Relaxed crystal structures

Be2ThB2O7 (Pmn21), relaxed in r2SCAN+rVV10:
{"group": "Pmn2_1", "cell": {"a": 10.572, "b": 4.402, "c": 4.293}, "sites": [["Th", "2a", 0, 0.2761, 0.98], ["O", "2a", 0, 0.6735, 0.4019], ["O", "4b", 0.3781, 0.863, 0.9372], ["O", "4b", 0.3793, 0.212, 0.3569], ["O", "4b", 0.2305, 0.6598, 0.3835], ["B", "4b", 0.3787, 0.1856, 0.0168], ["Be", "4b", 0.25, 0.6831, 1.0108]]}

LaBe2B2O6F (Pmn21), relaxed in r2SCAN+rVV10:
{"group": "Pmn2_1", "cell": {"a": 10.533, "b": 4.575, "c": 4.288}, "sites": [["La", "2a", 0, 0.2827, 0.98], ["F", "2a", 0, 0.7018, 0.4208], ["O", "4b", 0.3663, 0.8271, 0.9513], ["O", "4b", 0.3663, 0.2107, 0.3983], ["O", "4b", 0.2403, 0.6324, 0.3688], ["Be", "4b", 0.3646, 0.1634, 0.0329], ["B", "4b", 0.2499, 0.6691, 0.0127]]}

LaBe2B3O8 (P1), relaxed in r2SCAN+rVV10:
{"group": "P1", "cell": {"a": 4.472, "b": 4.556, "c": 5.98, "alpha": 75.22, "beta": 102, "gamma": 96.74}, "sites": [["La", "1a", 0, 0, 0], ["O", "1a", 0.5331, 0.2505, 0.0946], ["O", "1a", 0.0156, 0.4156, 0.2761], ["O", "1a", 0.5565, 0.5843, 0.3609], ["O", "1a", 0.1452, 0.8196, 0.4535], ["O", "1a", 0.6958, 0.0718, 0.5225], ["O", "1a", 0.3047, 0.3217, 0.682], ["O", "1a", 0.825, 0.5383, 0.8015], ["O", "1a", 0.4302, 0.7702, 0.8756], ["B", "1a", 0.6986, 0.3264, 0.3172], ["B", "1a", 0.2518, 0.5313, 0.4433], ["Be", "1a", 0.8146, 0.7478, 0.5383], ["Be", "1a", 0.3882, 0.0013, 0.6277], ["B", "1a", 0.5308, 0.4856, 0.8708]]}

La2Be3B6O15 (Cc), relaxed in r2SCAN+rVV10:
{"group": "Cc", "cell": {"a": 17.492, "b": 4.49, "c": 11.473, "beta": 104.34}, "sites": [["La", "4a", 0.988, 0.7919, 0.003], ["La", "4a", 0.2645, 0.2954, 0.0498], ["O", "4a", 0.0387, 0.2702, 0.119], ["O", "4a", 0.0742, 0.884, 0.2618], ["O", "4a", 0.0902, 0.3821, 0.3325], ["O", "4a", 0.1208, 0.793, 0.4767], ["O", "4a", 0.1297, 0.3537, 0.5924], ["O", "4a", 0.178, 0.8187, 0.6884], ["O", "4a", 0.2234, 0.3261, 0.8087], ["O", "4a", 0.2492, 0.7879, 0.9327], ["O", "4a", 0.3136, 0.7804, 0.1837], ["O", "4a", 0.3428, 0.3848, 0.321], ["O", "4a", 0.3501, 0.8822, 0.4017], ["O", "4a", 0.3829, 0.3146, 0.5339], ["O", "4a", 0.4069, 0.8619, 0.6502], ["O", "4a", 0.4546, 0.3368, 0.7467], ["O", "4a", 0.4888, 0.8039, 0.8809], ["B", "4a", 0.0391, 0.1859, 0.241], ["B", "4a", 0.0673, 0.6909, 0.3646], ["B", "4a", 0.1156, 0.6652, 0.5941], ["Be", "4a", 0.1558, 0.1604, 0.7092], ["Be", "4a", 0.1867, 0.6574, 0.8198], ["B", "4a", 0.3058, 0.6917, 0.3015], ["B", "4a", 0.3296, 0.1958, 0.4212], ["B", "4a", 0.391, 0.1753, 0.6537], ["Be", "4a", 0.4238, 0.6811, 0.7732]]}

Y2Be3B6O15 (Cc), relaxed in r2SCAN+rVV10:
{"group": "Cc", "cell": {"a": 17.17, "b": 4.416, "c": 11.378, "beta": 104.73}, "sites": [["Y", "4a", 0.988, 0.7737, 0.003], ["Y", "4a", 0.268, 0.2805, 0.031], ["O", "4a", 0.0419, 0.2485, 0.1044], ["O", "4a", 0.0777, 0.8745, 0.2513], ["O", "4a", 0.0959, 0.3731, 0.3198], ["O", "4a", 0.1316, 0.7791, 0.4654], ["O", "4a", 0.1248, 0.3413, 0.5783], ["O", "4a", 0.186, 0.8095, 0.6756], ["O", "4a", 0.2271, 0.3206, 0.8012], ["O", "4a", 0.2535, 0.7861, 0.9282], ["O", "4a", 0.3153, 0.7707, 0.1711], ["O", "4a", 0.3462, 0.3775, 0.3106], ["O", "4a", 0.356, 0.877, 0.3962], ["O", "4a", 0.3882, 0.3331, 0.5245], ["O", "4a", 0.4094, 0.866, 0.6378], ["O", "4a", 0.4582, 0.3415, 0.7391], ["O", "4a", 0.4944, 0.8187, 0.8754], ["B", "4a", 0.043, 0.1767, 0.2302], ["B", "4a", 0.0732, 0.6801, 0.3554], ["B", "4a", 0.1202, 0.6627, 0.581], ["Be", "4a", 0.159, 0.1555, 0.6965], ["Be", "4a", 0.191, 0.6585, 0.8101], ["B", "4a", 0.3098, 0.6868, 0.2911], ["B", "4a", 0.3349, 0.1994, 0.4137], ["B", "4a", 0.3943, 0.1869, 0.6437], ["Be", "4a", 0.4284, 0.6888, 0.766]]}

LaBe2B3O8 (Cc), relaxed in r2SCAN+rVV10:
{"group": "Cc", "cell": {"a": 11.614, "b": 4.514, "c": 8.918, "beta": 103.33}, "sites": [["La", "4a", 0.003, 0.5452, 0.003], ["O", "4a", 0.9389, 0.0784, 0.1215], ["O", "4a", 0.8902, 0.6216, 0.2205], ["O", "4a", 0.85, 0.0619, 0.3498], ["O", "4a", 0.7639, 0.5757, 0.4779], ["O", "4a", 0.7242, 0.1038, 0.5822], ["O", "4a", 0.6878, 0.5741, 0.7047], ["O", "4a", 0.6271, 0.1116, 0.8015], ["O", "4a", 0.5511, 0.5633, 0.8733], ["B", "4a", 0.9334, 0.9371, 0.2618], ["Be", "4a", 0.8156, 0.921, 0.5026], ["B", "4a", 0.7662, 0.4045, 0.6222], ["Be", "4a", 0.7227, 0.9228, 0.7423], ["B", "4a", 0.6521, 0.4173, 0.8335]]}

LaBeB3O7 (Pc), relaxed in r2SCAN+rVV10:
{"group": "Pn", "cell": {"a": 10.63, "b": 4.425, "c": 4.29, "beta": 89.99}, "sites": [["La", "2a", 0, 0.2853, 0.98], ["O", "2a", -0.0012, 0.6975, 0.4041], ["O", "2a", 0.3754, 0.8545, 0.9462], ["O", "2a", 0.6381, 0.8692, 0.9354], ["O", "2a", 0.3648, 0.2207, 0.348], ["O", "2a", 0.6218, 0.2175, 0.3557], ["O", "2a", 0.2235, 0.6242, 0.3796], ["O", "2a", 0.7727, 0.6636, 0.3446], ["B", "2a", 0.378, 0.1725, 0.005], ["B", "2a", 0.6202, 0.1906, 0.0237], ["Be", "2a", 0.2492, 0.6749, 0.0021], ["B", "2a", 0.7497, 0.6875, -0.0003]]}

La2Be3SiB4O14 (P1), relaxed in r2SCAN:
{"group": "P1", "cell": {"a": 10.912, "b": 4.514, "c": 4.371, "alpha": 89.85, "beta": 89.74, "gamma": 89.84}, "sites": [["La", "1a", 0, 0.285, 0.98], ["La", "1a", 0.5106, 0.7122, 0.4799], ["O", "1a", 0.9892, 0.6995, 0.3975], ["O", "1a", 0.5054, 0.306, 0.8867], ["O", "1a", 0.3718, 0.8299, 0.9387], ["O", "1a", 0.8664, 0.1391, 0.4306], ["O", "1a", 0.6386, 0.8767, 0.9293], ["O", "1a", 0.1177, 0.1375, 0.4265], ["O", "1a", 0.3705, 0.2312, 0.3734], ["O", "1a", 0.858, 0.7802, 0.833], ["O", "1a", 0.6229, 0.2251, 0.3382], ["O", "1a", 0.1135, 0.7941, 0.8393], ["O", "1a", 0.2107, 0.6573, 0.363], ["O", "1a", 0.7204, 0.3831, 0.8642], ["O", "1a", 0.7688, 0.6619, 0.3292], ["O", "1a", 0.2555, 0.3482, 0.866], ["Si", "1a", 0.3726, 0.1804, 0.0087], ["B", "1a", 0.8735, 0.8291, 0.4932], ["B", "1a", 0.6263, 0.1951, 0.0128], ["B", "1a", 0.1094, 0.8249, 0.5067], ["B", "1a", 0.7498, 0.6894, -0.0116], ["Be", "1a", 0.2323, 0.6842, 0.0033], ["Be", "1a", 0.7495, 0.3273, 0.4869], ["Be", "1a", 0.2333, 0.3328, 0.4966]]}

La4Be5B11O27F (P1), relaxed in r2SCAN:
{"group": "P1", "cell": {"a": 10.683, "b": 6.2, "c": 6.201, "alpha": 92.36, "beta": 89.97, "gamma": 90.08}, "sites": [["La", "1a", 0, 0.6325, 0.3475], ["La", "1a", -0.0007, 0.131, 0.8415], ["La", "1a", 0.495, 0.6144, 0.8787], ["La", "1a", 0.4964, 0.086, 0.3949], ["F", "1a", 0.6267, 0.2971, 0.0754], ["O", "1a", 0.6246, 0.7841, 0.5697], ["O", "1a", 0.9987, 0.5484, 0.852], ["O", "1a", 0.9996, 0.0517, 0.3511], ["O", "1a", 0.5003, 0.6007, 0.3022], ["O", "1a", 0.491, 0.1022, 0.7932], ["O", "1a", 0.3718, 0.9036, 0.0427], ["O", "1a", 0.3737, 0.4004, 0.5421], ["O", "1a", 0.8749, 0.2871, 0.1434], ["O", "1a", 0.877, 0.791, 0.6505], ["O", "1a", 0.6369, 0.8917, 0.05], ["O", "1a", 0.6387, 0.3985, 0.5318], ["O", "1a", 0.1399, 0.2805, 0.1507], ["O", "1a", 0.1378, 0.7788, 0.6516], ["O", "1a", 0.3653, 0.2864, 0.0586], ["O", "1a", 0.3632, 0.7833, 0.5617], ["O", "1a", 0.8638, 0.808, 0.0338], ["O", "1a", 0.8663, 0.3206, 0.5234], ["O", "1a", 0.1212, 0.8159, 0.0353], ["O", "1a", 0.1223, 0.3195, 0.5328], ["O", "1a", 0.2225, 0.4999, 0.8764], ["O", "1a", 0.222, -0.0015, 0.3775], ["O", "1a", 0.7278, 0.6207, 0.2574], ["O", "1a", 0.7338, 0.128, 0.7417], ["O", "1a", 0.7736, 0.5009, 0.8388], ["O", "1a", 0.7762, 0.0002, 0.3408], ["O", "1a", 0.2747, 0.5904, 0.2497], ["O", "1a", 0.2677, 0.0899, 0.7521], ["B", "1a", 0.3755, 0.0911, 0.9112], ["B", "1a", 0.3781, 0.5855, 0.4129], ["B", "1a", 0.8784, 0.6638, 0.838], ["B", "1a", 0.8792, 0.1645, 0.335], ["B", "1a", 0.6223, 0.6018, 0.4183], ["B", "1a", 0.1195, 0.6636, 0.8566], ["B", "1a", 0.1206, 0.1666, 0.3546], ["B", "1a", 0.7524, 0.3387, 0.6501], ["B", "1a", 0.7495, 0.8372, 0.1588], ["B", "1a", 0.2503, 0.4049, 0.0909], ["B", "1a", 0.247, 0.9046, 0.5926], ["Be", "1a", 0.6223, 0.0873, 0.9012], ["Be", "1a", 0.2481, 0.3379, 0.6612], ["Be", "1a", 0.2476, 0.8375, 0.1616], ["Be", "1a", 0.7576, 0.4203, 0.0851], ["Be", "1a", 0.7534, 0.9135, 0.5858]]}

La4Be5B11O27F (P1), relaxed in r2SCAN+rVV10:
{"group": "P1", "cell": {"a": 10.642, "b": 6.183, "c": 6.184, "alpha": 92.4, "beta": 89.96, "gamma": 90.06}, "sites": [["La", "1a", 0, 0.6325, 0.3475], ["La", "1a", -0.001, 0.131, 0.842], ["La", "1a", 0.4951, 0.6102, 0.8803], ["La", "1a", 0.4962, 0.0857, 0.395], ["F", "1a", 0.6264, 0.2973, 0.0802], ["O", "1a", 0.624, 0.7851, 0.5737], ["O", "1a", 0.9985, 0.5488, 0.8561], ["O", "1a", 0.9994, 0.0517, 0.3551], ["O", "1a", 0.5001, 0.6024, 0.3039], ["O", "1a", 0.4909, 0.1072, 0.7949], ["O", "1a", 0.3725, 0.9035, 0.0443], ["O", "1a", 0.3737, 0.4008, 0.5444], ["O", "1a", 0.8752, 0.2881, 0.1457], ["O", "1a", 0.8771, 0.7914, 0.6521], ["O", "1a", 0.6358, 0.8916, 0.0524], ["O", "1a", 0.6379, 0.3987, 0.5346], ["O", "1a", 0.1389, 0.2818, 0.1526], ["O", "1a", 0.1372, 0.7798, 0.6531], ["O", "1a", 0.3652, 0.287, 0.0638], ["O", "1a", 0.3635, 0.7845, 0.5658], ["O", "1a", 0.8637, 0.811, 0.0362], ["O", "1a", 0.8664, 0.323, 0.5263], ["O", "1a", 0.1209, 0.8189, 0.0373], ["O", "1a", 0.1218, 0.322, 0.5353], ["O", "1a", 0.2232, 0.502, 0.8791], ["O", "1a", 0.2228, 0.0008, 0.3798], ["O", "1a", 0.7284, 0.6218, 0.261], ["O", "1a", 0.7346, 0.129, 0.7458], ["O", "1a", 0.7724, 0.503, 0.8422], ["O", "1a", 0.7749, 0.0027, 0.3438], ["O", "1a", 0.2735, 0.5923, 0.2535], ["O", "1a", 0.2667, 0.0915, 0.7559], ["B", "1a", 0.3755, 0.0922, 0.9139], ["B", "1a", 0.3778, 0.5868, 0.4158], ["B", "1a", 0.8781, 0.6652, 0.8406], ["B", "1a", 0.8789, 0.1658, 0.338], ["B", "1a", 0.6221, 0.6028, 0.4212], ["B", "1a", 0.1194, 0.6651, 0.8588], ["B", "1a", 0.1203, 0.1679, 0.357], ["B", "1a", 0.7521, 0.3401, 0.6533], ["B", "1a", 0.749, 0.8388, 0.1615], ["B", "1a", 0.2498, 0.4063, 0.0942], ["B", "1a", 0.2469, 0.906, 0.5955], ["Be", "1a", 0.6219, 0.0876, 0.9036], ["Be", "1a", 0.2479, 0.3393, 0.6638], ["Be", "1a", 0.2477, 0.8394, 0.1637], ["Be", "1a", 0.7574, 0.4211, 0.0885], ["Be", "1a", 0.7531, 0.9144, 0.5889]]}
